Relaxed structures from a DFT study of interstitial W inside the layer in free-standing monolayer WSSe (Janus 2H)

They can include metastable forms and reference structures, such as a clean host or a free molecule. Learned potentials proposed many of the starting structures, and made any amorphous part.

A slab (S36Se36W37, charge +2), relaxed in rev-vdW-DF2:
109
Lattice="19.4273 0 0 -9.7137 16.8245 0 0 0 19" pbc="T T F"
Se -0.001 2.088 7.729
Se -6.286 12.974 7.729
Se 6.285 12.974 7.729
Se 6.482 1.872 7.83
Se 9.713 1.873 7.816
Se 12.945 1.871 7.83
Se -1.644 4.736 7.821
Se 1.643 4.736 7.821
Se 4.868 4.676 7.819
Se 8.099 4.669 7.816
Se 11.328 4.669 7.816
Se 14.558 4.675 7.819
Se -3.235 7.478 7.806
Se 0 7.491 7.805
Se 3.234 7.478 7.806
Se 6.478 7.464 7.819
Se 9.713 7.469 7.83
Se 12.948 7.464 7.819
Se -4.814 10.227 7.821
Se 4.813 10.227 7.821
Se -1.607 10.273 7.806
Se 1.606 10.273 7.806
Se -3.171 13.073 7.821
Se -0.001 13.081 7.806
Se 3.169 13.073 7.821
Se -1.61 15.897 7.819
Se 1.609 15.897 7.819
Se 3.242 1.883 7.859
Se 16.184 1.883 7.859
Se 8.084 10.269 7.859
Se 11.343 10.269 7.859
Se 9.713 13.058 7.936
Se -8.072 15.901 7.937
Se -4.842 15.885 7.859
Se 4.841 15.885 7.859
Se 8.072 15.902 7.937
W 9.713 0.008 9.538
W 8.102 2.807 9.538
W 11.324 2.807 9.538
W 0 5.646 9.537
W 3.258 5.637 9.539
W 6.484 5.602 9.538
W 9.713 5.597 9.538
W 12.943 5.602 9.538
W 16.169 5.637 9.539
W -1.616 8.413 9.528
W 1.615 8.413 9.528
W 4.84 8.379 9.539
W 14.586 8.378 9.539
W -3.204 11.195 9.537
W 0 11.211 9.528
W 3.203 11.195 9.537
W -1.584 14.021 9.539
W 1.582 14.021 9.539
W 3.3 0.034 9.599
W 6.5 0 9.551
W 12.927 0 9.551
W 16.126 0.035 9.6
W 0 0.559 9.613
W 4.87 2.823 9.551
W 14.557 2.823 9.551
W -1.626 2.901 9.564
W 1.626 2.901 9.564
W 8.084 8.389 9.551
W 11.343 8.389 9.551
W 9.713 11.143 9.599
W -6.395 11.16 9.564
W 6.394 11.16 9.564
W -7.61 13.739 9.614
W 7.609 13.739 9.614
W -4.769 13.976 9.564
W 4.768 13.976 9.564
W 9.713 14.954 9.65
S 3.26 1.919 11.105
S 6.494 1.879 11.086
S 9.713 1.874 11.084
S 12.933 1.878 11.086
S 16.166 1.919 11.106
S 4.87 4.689 11.089
S 8.1 4.669 11.084
S 11.327 4.669 11.084
S 14.557 4.689 11.089
S -1.642 4.762 11.096
S 1.642 4.762 11.096
S -3.227 7.483 11.087
S 0 7.499 11.081
S 3.226 7.483 11.087
S 6.468 7.456 11.089
S 9.713 7.455 11.086
S 12.959 7.456 11.089
S -4.791 10.215 11.096
S 4.79 10.215 11.096
S 8.061 10.234 11.106
S 11.365 10.235 11.105
S -1.599 10.268 11.081
S 1.598 10.268 11.081
S -3.149 13.059 11.096
S -0.001 13.071 11.087
S 3.148 13.059 11.096
S -4.801 15.883 11.106
S -1.598 15.892 11.089
S 1.597 15.892 11.089
S 4.801 15.882 11.106
S 9.713 13.028 11.159
S -8.047 15.916 11.158
S 8.046 15.917 11.158
S 0 2.169 11.271
S -6.215 12.933 11.271
S 6.214 12.933 11.271

A slab (S36Se36W37, charge +1, net moment 1 μB), relaxed in rev-vdW-DF2:
109
Lattice="19.4273 0 0 -9.7137 16.8245 0 0 0 19" pbc="T T F"
Se 0 2.188 7.622
Se -7.808 15.721 7.602
Se 7.809 15.722 7.601
Se 3.25 1.868 7.873
Se 6.485 1.875 7.855
Se 9.713 1.875 7.855
Se 12.942 1.875 7.855
Se 16.176 1.868 7.873
Se -1.647 4.716 7.873
Se 1.647 4.716 7.873
Se 4.867 4.68 7.856
Se 8.098 4.678 7.857
Se 11.329 4.678 7.857
Se 14.561 4.68 7.856
Se -3.242 7.489 7.858
Se 0 7.492 7.853
Se 3.242 7.488 7.858
Se 6.48 7.478 7.86
Se 9.714 7.478 7.862
Se 12.947 7.478 7.86
Se -4.848 10.27 7.861
Se -1.615 10.28 7.856
Se 1.615 10.28 7.856
Se 4.848 10.27 7.86
Se 8.098 10.278 7.86
Se 11.329 10.278 7.86
Se -6.439 13.034 7.864
Se 6.44 13.034 7.864
Se -3.22 13.075 7.853
Se 0 13.079 7.855
Se 3.22 13.075 7.853
Se 9.714 13.098 7.905
Se -4.799 15.887 7.871
Se -1.603 15.885 7.851
Se 1.603 15.886 7.851
Se 4.799 15.887 7.871
W 9.714 16.812 8.568
W 6.511 0.003 9.575
W 9.714 0.003 9.572
W 12.916 0.003 9.575
W -1.613 2.822 9.573
W 1.612 2.822 9.573
W 4.869 2.813 9.573
W 8.099 2.809 9.573
W 11.328 2.81 9.573
W 14.558 2.813 9.573
W 0 5.638 9.575
W 3.259 5.628 9.579
W 6.482 5.61 9.576
W 9.714 5.61 9.576
W 12.945 5.61 9.576
W 16.168 5.628 9.579
W -1.618 8.416 9.576
W 1.618 8.416 9.576
W 4.859 8.409 9.578
W 8.095 8.411 9.579
W 11.332 8.411 9.579
W 14.568 8.409 9.578
W -3.227 11.211 9.576
W 0 11.214 9.574
W 3.228 11.211 9.576
W 6.468 11.192 9.581
W 9.713 11.204 9.582
W 12.959 11.192 9.581
W -8.015 14.031 9.583
W -4.83 14 9.574
W -1.611 14.017 9.573
W 1.611 14.017 9.573
W 4.83 14 9.574
W 8.015 14.032 9.582
W -6.454 16.793 9.577
W 6.455 16.794 9.576
W 9.714 16.786 10.872
S 3.248 1.866 11.087
S 6.484 1.875 11.116
S 9.714 1.873 11.116
S 12.943 1.875 11.116
S 16.178 1.866 11.087
S -1.639 4.708 11.106
S 1.638 4.708 11.106
S 4.868 4.677 11.122
S 8.099 4.675 11.119
S 11.328 4.675 11.119
S 14.559 4.677 11.121
S -3.241 7.488 11.123
S 0 7.492 11.126
S 3.241 7.488 11.123
S 6.479 7.476 11.121
S 9.714 7.475 11.12
S 12.948 7.476 11.121
S -4.845 10.271 11.121
S -1.614 10.281 11.121
S 1.614 10.281 11.121
S 4.845 10.272 11.121
S 8.098 10.276 11.127
S 11.329 10.276 11.127
S -6.433 13.039 11.122
S 6.434 13.04 11.121
S -3.219 13.077 11.123
S 0 13.082 11.118
S 3.219 13.077 11.123
S 9.714 13.108 11.073
S -4.8 15.888 11.106
S -1.602 15.885 11.12
S 1.602 15.885 11.12
S 4.801 15.888 11.105
S -0.001 2.207 11.356
S -7.758 15.7 11.398
S 7.758 15.7 11.399

A slab (S36Se36W37), relaxed in rev-vdW-DF2:
109
Lattice="19.4273 0 0 -9.7137 16.8245 0 0 0 19" pbc="T T F"
Se 0 2.21 7.622
Se -7.8 15.719 7.622
Se 7.801 15.72 7.623
Se 3.237 1.869 7.892
Se 6.481 1.874 7.869
Se 9.714 1.873 7.871
Se 12.946 1.874 7.869
Se 16.19 1.869 7.891
Se -1.647 4.731 7.877
Se 1.647 4.731 7.876
Se 4.864 4.676 7.869
Se 8.097 4.675 7.872
Se 11.33 4.675 7.872
Se 14.564 4.676 7.869
Se -3.242 7.493 7.866
Se 0 7.501 7.861
Se 3.243 7.493 7.866
Se 6.479 7.476 7.871
Se 9.714 7.475 7.872
Se 12.949 7.476 7.871
Se -4.845 10.27 7.866
Se -1.615 10.284 7.865
Se 1.616 10.284 7.865
Se 4.846 10.27 7.866
Se 8.096 10.275 7.869
Se 11.332 10.275 7.869
Se -6.439 13.033 7.877
Se 6.441 13.033 7.877
Se -3.218 13.074 7.861
Se 0 13.082 7.865
Se 3.219 13.075 7.861
Se 9.714 13.087 7.891
Se -4.793 15.885 7.876
Se -1.603 15.886 7.866
Se 1.603 15.886 7.866
Se 4.794 15.886 7.877
W 0.002 0.001 8.565
W 6.51 0.002 9.587
W 9.714 0.001 9.586
W 12.918 0.002 9.587
W 4.865 2.809 9.585
W 8.097 2.807 9.587
W 11.33 2.807 9.587
W 14.563 2.809 9.585
W -1.593 2.853 9.582
W 1.593 2.853 9.582
W -3.256 5.637 9.587
W 0 5.649 9.581
W 3.256 5.636 9.587
W 6.479 5.609 9.587
W 9.714 5.608 9.588
W 12.948 5.609 9.587
W -4.857 8.412 9.586
W -1.618 8.423 9.584
W 1.618 8.423 9.583
W 4.858 8.412 9.586
W 8.096 8.409 9.587
W 11.331 8.409 9.587
W -6.46 11.186 9.587
W -3.228 11.212 9.584
W 0 11.217 9.583
W 3.229 11.212 9.583
W 6.461 11.187 9.587
W 9.714 11.207 9.585
W -8.039 14.018 9.582
W -4.821 14 9.581
W -1.61 14.014 9.583
W 1.611 14.015 9.583
W 4.822 14.001 9.581
W 8.04 14.019 9.582
W -6.446 16.777 9.582
W 6.447 16.779 9.582
W 0.002 0.001 10.839
S 3.229 1.864 11.084
S 6.48 1.873 11.129
S 9.714 1.872 11.129
S 12.948 1.874 11.129
S 16.198 1.865 11.085
S -1.639 4.728 11.117
S 1.639 4.728 11.117
S 4.862 4.675 11.129
S 8.097 4.675 11.13
S 11.331 4.675 11.13
S 14.565 4.675 11.129
S -3.239 7.495 11.131
S 0 7.501 11.132
S 3.24 7.495 11.131
S 6.478 7.477 11.129
S 9.714 7.475 11.13
S 12.95 7.477 11.129
S -4.843 10.272 11.131
S -1.614 10.284 11.129
S 1.615 10.285 11.129
S 4.843 10.272 11.131
S 8.096 10.276 11.129
S 11.332 10.276 11.129
S -6.438 13.041 11.117
S 6.439 13.041 11.117
S -3.218 13.075 11.132
S 0 13.081 11.129
S 3.219 13.075 11.132
S 9.714 13.096 11.085
S -4.799 15.88 11.117
S -1.603 15.883 11.131
S 1.604 15.883 11.131
S 4.8 15.88 11.117
S 0 2.244 11.378
S -7.77 15.702 11.378
S 7.772 15.704 11.377

A slab (S36Se36W37, charge -1, net moment 1 μB), relaxed in r2SCAN+rVV10:
109
Lattice="19.4011 0 0 -9.7005 16.8018 0 0 0 19" pbc="T T F"
Se 8.083 16.134 7.485
Se -3.219 13.057 7.74
Se -0.014 13.057 7.74
Se 0.032 1.893 7.778
Se 3.249 1.886 7.797
Se 6.476 1.91 7.803
Se 9.692 1.91 7.802
Se 12.919 1.886 7.796
Se 16.136 1.894 7.777
Se -1.617 4.663 7.782
Se 1.632 4.672 7.805
Se 4.877 4.708 7.846
Se 11.291 4.708 7.846
Se 14.536 4.672 7.804
Se -3.238 7.447 7.788
Se 0.005 7.446 7.788
Se 3.252 7.463 7.848
Se 12.916 7.464 7.847
Se -4.844 10.242 7.793
Se -1.617 10.239 7.756
Se 1.611 10.242 7.793
Se -6.434 13.046 7.825
Se 3.2 13.046 7.825
Se -8.05 15.826 7.791
Se 4.817 15.826 7.791
Se -4.842 15.889 7.768
Se -1.617 15.897 7.758
Se 1.608 15.889 7.767
Se 8.084 4.728 7.87
Se 6.512 7.543 7.941
Se 9.656 7.543 7.941
Se 4.841 10.248 7.893
Se 11.327 10.249 7.892
Se 6.344 12.98 7.869
Se 9.823 12.982 7.868
Se 8.084 10.41 8.121
W 8.084 14.22 9.098
W -1.617 14.007 9.439
W 6.481 16.784 9.417
W 9.686 16.783 9.417
W 3.247 0.01 9.479
W 6.475 0.016 9.47
W 9.693 0.016 9.47
W 12.922 0.01 9.479
W 1.627 2.806 9.496
W 4.856 2.813 9.512
W 8.084 2.821 9.521
W 11.312 2.813 9.511
W 14.54 2.806 9.496
W 17.784 2.794 9.467
W -0.006 5.586 9.492
W 3.221 5.591 9.532
W 12.947 5.591 9.531
W 16.173 5.586 9.492
W -4.822 8.384 9.506
W -1.617 8.384 9.475
W 1.589 8.384 9.507
W -6.394 11.165 9.541
W -3.208 11.191 9.458
W -0.026 11.191 9.458
W 3.161 11.165 9.541
W -4.787 14.009 9.459
W 1.554 14.009 9.459
W 6.466 5.627 9.583
W 9.701 5.627 9.583
W 4.81 8.39 9.599
W 11.357 8.391 9.598
W -7.995 13.978 9.569
W 4.761 13.978 9.568
W 8.084 8.463 9.69
W 6.228 11.198 9.776
W 9.939 11.199 9.775
S 8.083 15.731 10.923
S -0.009 1.829 10.983
S 16.176 1.829 10.983
S 3.236 1.861 11.025
S 6.469 1.86 11.03
S 9.699 1.86 11.03
S 12.931 1.861 11.025
S -1.617 4.641 11.018
S 1.593 4.65 11.041
S 14.574 4.65 11.04
S -3.207 7.447 11.024
S -0.026 7.447 11.024
S -4.76 10.249 11.037
S 1.527 10.249 11.037
S -1.617 10.257 10.996
W 8.084 12.956 11.034
S -6.298 13.071 11.028
S -3.19 13.065 10.983
S -0.043 13.066 10.983
S 3.065 13.071 11.028
S -8.088 15.899 10.997
S -4.829 15.875 10.997
S -1.616 15.866 10.986
S 1.596 15.875 10.996
S 4.854 15.898 10.997
S 4.833 4.657 11.07
S 8.084 4.662 11.091
S 11.334 4.657 11.069
S 3.166 7.432 11.075
S 13.001 7.433 11.074
S 6.438 7.473 11.151
S 9.73 7.474 11.15
S 4.638 10.167 11.188
S 11.529 10.168 11.187
S 8.084 10.402 11.249
S 5.823 12.877 11.515
S 10.345 12.878 11.515

A slab (S36Se36W37, charge -1, net moment 1 μB), relaxed in rev-vdW-DF2:
109
Lattice="19.4273 0 0 -9.7137 16.8245 0 0 0 19" pbc="T T F"
Se 10.044 12.847 7.388
Se -6.24 12.999 7.493
Se -4.786 10.198 7.635
Se -3.126 13.058 7.587
Se -8.14 15.909 7.63
Se -4.823 15.919 7.582
Se -1.583 15.923 7.642
Se 7.965 16.07 7.556
Se 3.241 1.912 7.651
Se 6.495 1.926 7.68
Se 9.722 1.917 7.73
Se -0.019 1.951 7.654
Se -1.637 4.663 7.735
Se 1.624 4.69 7.713
Se 4.883 4.728 7.734
Se -3.223 7.427 7.704
Se 12.95 7.438 7.749
Se 0.016 7.453 7.706
Se -1.573 10.234 7.651
Se 11.393 10.18 7.69
Se 1.643 10.269 7.735
Se 0.052 13.073 7.654
Se 1.634 15.912 7.726
Se 12.941 1.878 7.783
Se 16.141 1.88 7.776
Se 8.097 4.741 7.778
Se 11.31 4.708 7.783
Se 14.554 4.653 7.771
Se 3.256 7.487 7.756
Se 9.656 7.546 7.834
Se 6.505 7.559 7.849
Se 4.847 10.317 7.836
Se 3.297 13.076 7.816
Se 4.822 15.837 7.846
Se 8.015 10.418 7.976
Se 6.686 13.174 8.282
W 9.006 14.366 9.001
W -7.806 13.88 9.207
W 3.258 0.002 9.305
W 6.483 0.009 9.341
W -6.361 11.193 9.331
W -3.187 11.197 9.335
W -4.746 14.006 9.277
W -1.586 14.024 9.338
W 9.699 0.018 9.412
W -0.077 0.142 9.365
W 1.61 2.804 9.404
W 4.855 2.817 9.398
W 8.089 2.828 9.441
W -0.005 5.599 9.434
W 3.229 5.6 9.447
W -4.817 8.388 9.415
W -1.609 8.392 9.405
W 1.595 8.393 9.447
W -0.015 11.206 9.393
W 1.575 14.021 9.428
W 12.909 0.014 9.501
W 16.121 0.017 9.496
W -1.611 2.805 9.454
W 11.315 2.828 9.481
W 14.563 2.808 9.506
W 6.469 5.636 9.503
W 9.707 5.646 9.515
W 12.958 5.604 9.49
W 16.191 5.6 9.459
W 4.807 8.408 9.534
W 11.373 8.405 9.485
W 3.167 11.183 9.535
W 9.933 11.265 9.469
W 8.092 8.494 9.591
W 4.725 14.034 9.668
W 6.206 11.142 9.773
W 7.913 13.015 10.701
S -8.077 15.843 10.756
S -4.85 15.87 10.841
S 3.24 1.822 10.903
S 6.456 1.846 10.929
S -4.78 10.286 10.908
S -1.628 10.276 10.925
S -6.272 13.064 10.863
S -3.186 13.081 10.86
S -0.055 13.081 10.93
S 8.084 15.731 10.944
S -1.65 15.882 10.902
S 0.017 1.887 11.007
S 9.682 1.866 10.985
S 12.916 1.89 11.036
S 16.207 1.875 11.037
S 1.61 4.647 10.969
S 4.835 4.647 10.99
S -1.611 4.673 10.994
S 8.082 4.671 11.026
S 11.329 4.688 11.037
S 14.584 4.683 11.031
S 3.171 7.425 11.017
S -3.212 7.482 10.975
S -0.023 7.46 10.977
S 13.009 7.485 11.006
S 1.509 10.25 11.003
S 11.51 10.281 10.983
S 1.545 15.89 10.989
S 6.455 7.491 11.078
S 9.742 7.523 11.068
S 10.223 13.047 11.056
S 3.017 13.076 11.071
S 4.794 15.963 11.09
S 4.607 10.136 11.195
S 8.168 10.518 11.152
S 5.792 12.9 11.612

A slab (S36Se36W37, charge -2), relaxed in rev-vdW-DF2:
109
Lattice="19.4273 0 0 -9.7137 16.8245 0 0 0 19" pbc="T T F"
Se 8.095 16.18 7.441
Se 0.035 1.928 7.709
Se 16.155 1.928 7.71
Se -1.619 4.701 7.713
Se 1.638 4.693 7.742
Se 14.552 4.693 7.742
Se -3.246 7.48 7.734
Se 0.008 7.48 7.734
Se -1.619 10.272 7.722
Se -3.237 13.08 7.723
Se -0.001 13.08 7.723
Se -1.619 15.907 7.737
Se 3.247 1.871 7.755
Se 6.481 1.892 7.767
Se 9.709 1.892 7.767
Se 12.943 1.871 7.756
Se 4.88 4.7 7.795
Se 8.095 4.714 7.824
Se 11.309 4.7 7.796
Se 3.261 7.481 7.801
Se 12.929 7.481 7.801
Se -4.865 10.273 7.766
Se 1.628 10.273 7.767
Se -6.486 13.069 7.829
Se 3.248 13.069 7.83
Se -8.085 15.824 7.784
Se 4.848 15.824 7.785
Se -4.865 15.895 7.752
Se 1.627 15.895 7.752
Se 6.514 7.534 7.897
Se 9.675 7.534 7.897
Se 4.857 10.264 7.859
Se 11.332 10.264 7.859
Se 6.419 12.991 7.944
Se 9.77 12.991 7.943
Se 8.095 10.387 8.099
W 8.095 14.365 9.2
W 16.226 0.053 9.395
W 19.391 0.053 9.394
W -1.619 2.838 9.415
W -3.233 5.612 9.446
W -0.004 5.612 9.446
W -1.619 8.406 9.444
W -3.215 11.208 9.449
W -0.023 11.208 9.449
W -1.619 14.02 9.436
W 3.234 0.006 9.472
W 6.477 0.005 9.462
W 9.713 0.005 9.462
W 12.956 0.006 9.472
W 1.626 2.832 9.456
W 4.856 2.808 9.484
W 8.095 2.811 9.497
W 11.334 2.807 9.484
W 14.563 2.832 9.457
W 3.223 5.598 9.494
W 12.967 5.598 9.494
W -4.831 8.4 9.48
W 1.593 8.399 9.48
W -6.418 11.17 9.546
W 3.18 11.17 9.546
W -4.808 14.022 9.466
W 1.57 14.021 9.466
W 6.47 5.613 9.551
W 9.719 5.613 9.551
W 4.814 8.392 9.579
W 11.376 8.393 9.579
W -8.042 13.977 9.607
W 4.804 13.977 9.608
W 8.095 8.432 9.673
W 6.241 11.135 9.792
W 9.948 11.135 9.792
S -0.012 1.896 10.964
S 3.226 1.873 11.009
S 6.472 1.859 11.02
S 9.717 1.859 11.02
S 12.964 1.873 11.009
S 16.202 1.896 10.964
S -1.619 4.675 10.983
S 1.59 4.672 11.012
S 4.83 4.654 11.048
S 11.359 4.654 11.049
S 14.6 4.672 11.012
S -3.21 7.463 11.002
S -0.028 7.462 11.002
S -4.766 10.255 11.037
S -1.619 10.267 10.992
S 1.528 10.254 11.037
W 8.095 12.894 10.973
S -3.198 13.078 10.993
S -0.04 13.078 10.993
S -8.138 15.944 10.997
S -4.85 15.897 11.004
S -1.619 15.883 10.99
S 1.613 15.897 11.004
S 4.9 15.944 10.997
S 8.095 15.952 10.964
S 8.095 4.654 11.071
S 3.164 7.431 11.057
S 6.435 7.448 11.138
S 9.754 7.448 11.138
S 13.025 7.431 11.057
S -6.32 13.073 11.052
S 3.082 13.073 11.053
S 4.628 10.142 11.217
S 11.562 10.143 11.217
S 8.095 10.308 11.252
S 5.847 12.838 11.559
S 10.342 12.838 11.559
